Relaxed surfaces of CuMoO4 (P-1)

Miller indices refer to the conventional cell with roughly a = 4.7 Å, b = 5.8 Å, c = 4.9 Å, alpha = 91.4°, beta = 92.5°, gamma = 82.5°. A slab's termination, or an adsorbate's site, needn't be the most stable one. Unless it was free, the lattice is the bulk crystal's, which may come from another functional.

A (010) slab with H2O added as an adsorbate (8 Cu, 2 H, 8 Mo and 33 O atoms), relaxed in r2SCAN+U with the first 14 atoms held:
51
Lattice="6.6113 0 0 0.1687 6.9633 0 0 0 25.1246" pbc="T T F"
O 0.308 0.884 5.251
O 3.698 4.365 5.252
O 0.908 3.478 6.197
O 4.298 6.958 6.197
Mo 0.597 1.787 6.64
Mo 3.986 5.268 6.641
O 2.014 1.08 7.493
O 5.404 4.561 7.494
Cu 3.878 1.308 7.556
Cu 0.656 4.79 7.556
O 5.728 1.701 7.762
O 2.506 5.183 7.763
O 3.701 2.517 9.108
O 0.479 5.999 9.108
O 0.919 3.098 9.216
O 4.312 6.582 9.218
Cu 5.599 2.93 9.305
Cu 2.38 6.411 9.304
Mo 2.306 2.851 10.281
Mo 5.697 6.328 10.283
O 2.062 0.85 10.608
O 5.447 4.331 10.611
O 5.995 0.992 10.78
O 2.77 4.484 10.768
O 3.975 2.509 11.826
O 0.769 5.988 11.848
O 1.307 2.657 12
O 4.697 6.132 12.003
Mo 1.08 0.655 12.33
Mo 4.437 4.136 12.327
Cu 4.408 0.547 13.335
Cu 1.129 4.067 13.308
O 2.464 0.415 13.399
O 5.821 3.861 13.386
O 6.308 0.997 13.512
O 3.03 4.452 13.5
O 4.288 1.8 14.887
O 0.97 5.253 14.89
O 4.76 5.949 14.989
Cu 6.164 2.188 15.052
O 1.423 2.441 15.138
Cu 2.867 5.625 15.054
Mo 2.808 1.696 15.984
Mo 6.078 5.207 16
O 2.438 0.02 16.377
O 5.964 3.467 16.415
O 4.038 4.947 17.307
O 6.512 6.188 17.306
O 3.101 2.488 17.464
H 3.826 4.067 17.673
H 3.648 5.63 17.861

A (010) slab with H2O added as an adsorbate (8 Cu, 2 H, 8 Mo and 33 O atoms), relaxed in r2SCAN+U with the first 14 atoms held:
51
Lattice="6.6113 0 0 0.1687 6.9633 0 0 0 25.1246" pbc="T T F"
O 0.308 0.884 5.251
O 3.698 4.365 5.252
O 0.908 3.478 6.197
O 4.298 6.958 6.197
Mo 0.597 1.787 6.64
Mo 3.986 5.268 6.641
O 2.014 1.08 7.493
O 5.404 4.561 7.494
Cu 3.878 1.308 7.556
Cu 0.656 4.79 7.556
O 5.728 1.701 7.762
O 2.506 5.183 7.763
O 3.701 2.517 9.108
O 0.479 5.999 9.108
O 0.92 3.095 9.224
O 4.315 6.58 9.227
Cu 5.6 2.926 9.307
Cu 2.382 6.406 9.307
Mo 2.309 2.847 10.286
Mo 5.702 6.324 10.289
O 2.067 0.844 10.611
O 5.452 4.327 10.613
O 6.001 0.984 10.793
O 2.773 4.478 10.774
O 3.978 2.501 11.825
O 0.779 5.983 11.847
O 1.314 2.645 12.008
O 4.712 6.12 12.015
Mo 1.091 0.646 12.336
Mo 4.447 4.125 12.332
Cu 4.425 0.543 13.339
Cu 1.136 4.053 13.318
O 2.481 0.394 13.402
O 5.827 3.84 13.387
O 6.318 0.981 13.522
O 3.041 4.446 13.502
O 4.31 1.798 14.889
O 0.983 5.241 14.876
Cu 2.869 5.655 15.026
O 4.765 5.912 15.048
Cu 6.184 2.185 15.074
O 1.445 2.383 15.127
Mo 2.84 1.692 15.992
Mo 6.115 5.214 16.047
O 2.698 6.96 16.43
O 6.039 3.464 16.451
O 6.675 6.259 17.249
O 3.13 2.593 17.404
O 4.362 5.049 17.619
H 3.677 5.733 17.645
H 3.93 4.179 17.702

A (010) slab with NH3 added as an adsorbate (8 Cu, 3 H, 8 Mo, 1 N and 32 O atoms), relaxed in r2SCAN+U with the first 14 atoms held:
52
Lattice="6.6113 0 0 0.1687 6.9633 0 0 0 25.1246" pbc="T T F"
O 0.308 0.884 5.251
O 3.698 4.365 5.252
O 0.908 3.478 6.197
O 4.298 6.958 6.197
Mo 0.597 1.787 6.64
Mo 3.986 5.268 6.641
O 2.014 1.08 7.493
O 5.404 4.561 7.494
Cu 3.878 1.308 7.556
Cu 0.656 4.79 7.556
O 5.728 1.701 7.762
O 2.506 5.183 7.763
O 3.701 2.517 9.108
O 0.479 5.999 9.108
O 0.919 3.099 9.219
O 4.311 6.581 9.217
Cu 5.598 2.929 9.311
Cu 2.38 6.413 9.302
Mo 2.306 2.853 10.285
Mo 5.696 6.318 10.28
O 2.06 0.848 10.607
O 5.448 4.333 10.619
O 5.999 0.978 10.787
O 2.775 4.485 10.768
O 3.972 2.516 11.842
O 0.779 5.971 11.854
O 1.301 2.66 11.997
O 4.701 6.128 12.007
Mo 1.081 0.643 12.326
Mo 4.431 4.146 12.346
Cu 4.39 0.527 13.324
Cu 1.142 4.081 13.289
O 2.459 0.422 13.389
O 5.813 3.901 13.424
O 6.301 0.956 13.522
O 3.051 4.501 13.511
O 4.282 1.714 14.858
O 0.993 5.226 14.906
Cu 6.133 2.168 15.025
O 1.377 2.615 15.066
O 4.685 5.84 15.303
Cu 2.873 5.303 15.369
Mo 2.727 1.745 15.892
Mo 6.151 5.102 16.027
O 2.078 0.198 16.215
O 5.826 3.409 16.431
O 3.1 2.392 17.429
N 2.877 5.055 17.4
O 6.49 5.892 17.494
H 3.066 4.107 17.734
H 1.978 5.375 17.756
H 3.57 5.696 17.772

A (010) slab with NH3 added as an adsorbate (8 Cu, 3 H, 8 Mo, 1 N and 32 O atoms), relaxed in r2SCAN+U with the first 14 atoms held:
52
Lattice="6.6113 0 0 0.1687 6.9633 0 0 0 25.1246" pbc="T T F"
O 0.308 0.884 5.251
O 3.698 4.365 5.252
O 0.908 3.478 6.197
O 4.298 6.958 6.197
Mo 0.597 1.787 6.64
Mo 3.986 5.268 6.641
O 2.014 1.08 7.493
O 5.404 4.561 7.494
Cu 3.878 1.308 7.556
Cu 0.656 4.79 7.556
O 5.728 1.701 7.762
O 2.506 5.183 7.763
O 3.701 2.517 9.108
O 0.479 5.999 9.108
O 0.925 3.098 9.228
O 4.31 6.576 9.224
Cu 5.604 2.924 9.307
Cu 2.379 6.408 9.307
Mo 2.312 2.84 10.289
Mo 5.698 6.328 10.287
O 2.062 0.846 10.612
O 5.457 4.326 10.611
O 5.994 0.997 10.774
O 2.78 4.465 10.793
O 4.002 2.502 11.846
O 0.753 5.982 11.825
O 1.323 2.639 12.018
O 4.7 6.128 12.007
Mo 1.053 0.645 12.332
Mo 4.479 4.129 12.334
Cu 4.351 0.576 13.321
Cu 1.201 4.033 13.332
O 2.43 0.359 13.386
O 5.872 3.878 13.4
O 6.262 0.969 13.503
O 3.092 4.459 13.519
O 4.193 1.752 14.874
O 1.093 5.281 14.888
Cu 6.076 2.172 15.024
O 1.366 2.409 15.111
Cu 2.965 5.673 15.066
O 4.834 5.877 15.088
Mo 6.216 5.177 15.967
Mo 2.731 1.734 16.097
O 5.901 3.487 16.402
O 2.852 6.934 16.466
O 3.379 2.782 17.267
O 6.477 6.058 17.397
H 0.544 0.766 17.768
N 1.084 1.63 17.782
H 0.44 2.416 17.77
H 1.596 1.659 18.656

A (010) slab (8 Cu, 8 Mo and 32 O atoms), relaxed in r2SCAN+U with the first 14 atoms held:
48
Lattice="6.6113 0 0 0.1687 6.9633 0 0 0 25.1246" pbc="T T F"
O 0.308 0.884 5.251
O 3.698 4.365 5.252
O 0.908 3.478 6.197
O 4.298 6.958 6.197
Mo 0.597 1.787 6.64
Mo 3.986 5.268 6.641
O 2.014 1.08 7.493
O 5.404 4.561 7.494
Cu 3.878 1.308 7.556
Cu 0.656 4.79 7.556
O 5.728 1.701 7.762
O 2.506 5.183 7.763
O 3.701 2.517 9.108
O 0.479 5.999 9.108
O 0.922 3.096 9.225
O 4.312 6.578 9.225
Cu 5.601 2.924 9.309
Cu 2.38 6.407 9.308
Mo 2.309 2.84 10.287
Mo 5.699 6.321 10.286
O 2.061 0.846 10.614
O 5.452 4.328 10.613
O 5.995 0.987 10.785
O 2.773 4.469 10.787
O 3.988 2.501 11.837
O 0.767 5.983 11.837
O 1.311 2.642 12.011
O 4.699 6.124 12.011
Mo 1.063 0.648 12.337
Mo 4.451 4.131 12.337
Cu 4.382 0.565 13.315
Cu 1.16 4.046 13.315
O 2.45 0.392 13.399
O 5.84 3.874 13.397
O 6.282 0.972 13.515
O 3.061 4.451 13.516
O 4.255 1.79 14.86
O 1.034 5.269 14.86
Cu 6.104 2.183 15.068
O 1.356 2.41 15.133
Cu 2.884 5.662 15.068
O 4.748 5.89 15.129
Mo 2.775 1.702 15.984
Mo 6.165 5.185 15.984
O 2.465 0.012 16.427
O 5.851 3.496 16.428
O 3.065 2.605 17.372
O 6.453 6.09 17.371
